Relaxed crystal structures

Tm2YbS4 (Pnma), relaxed in r2SCAN:
{"group": "Pnma", "cell": {"a": 12.753, "b": 3.818, "c": 12.897}, "sites": [["Tm", "4c", 0.1085, 0.25, 0.0811], ["Tm", "4c", 0.1463, 0.25, 0.7015], ["Yb", "4c", 0.3692, 0.25, 0.916], ["S", "4c", 0.0328, 0.25, 0.881], ["S", "4c", 0.2165, 0.25, 0.263], ["S", "4c", 0.2551, 0.25, 0.5234], ["S", "4c", 0.4714, 0.25, 0.1157]]}

Na2YbMgS3 (Pnma), relaxed in r2SCAN:
{"group": "Pnma", "cell": {"a": 11.875, "b": 4.002, "c": 12.578}, "sites": [["Mg", "4c", 0.5568, 0.25, 0.8016], ["Na", "4c", 0.2746, 0.25, 0.3148], ["Yb", "4c", 0.5848, 0.25, 0.39], ["Na", "4c", 0.3581, 0.25, 1.0001], ["S", "4c", 0.5812, 0.25, 0.6092], ["S", "4c", 0.7485, 0.25, 0.8699], ["S", "4c", 0.0476, 0.25, 0.3506]]}

Li2YbMgS3 (Pnma), relaxed in r2SCAN:
{"group": "Pnma", "cell": {"a": 19.507, "b": 4.023, "c": 6.983}, "sites": [["Yb", "4c", -0.0036, 0.25, 0.2489], ["Mg", "4c", 0.2187, 0.25, 0.5881], ["Li", "4c", 0.1274, 0.25, 0.9517], ["Li", "4c", 0.8746, 0.25, 0.6047], ["S", "4c", 0.0886, 0.25, 0.5818], ["S", "4c", 0.9232, 0.25, 0.9121], ["S", "4c", 0.2503, 0.25, 0.9214]]}

YbSc2S4 (Pnma), relaxed in HSE06:
{"group": "Pnma", "cell": {"a": 12.405, "b": 3.715, "c": 12.656}, "sites": [["Sc", "4c", 0.1035, 0.25, 0.0797], ["Sc", "4c", 0.1516, 0.25, 0.6979], ["Yb", "4c", 0.3671, 0.25, 0.9126], ["S", "4c", 0.034, 0.25, 0.8806], ["S", "4c", 0.2159, 0.25, 0.2563], ["S", "4c", 0.2629, 0.25, 0.5271], ["S", "4c", 0.4637, 0.25, 0.12]]}
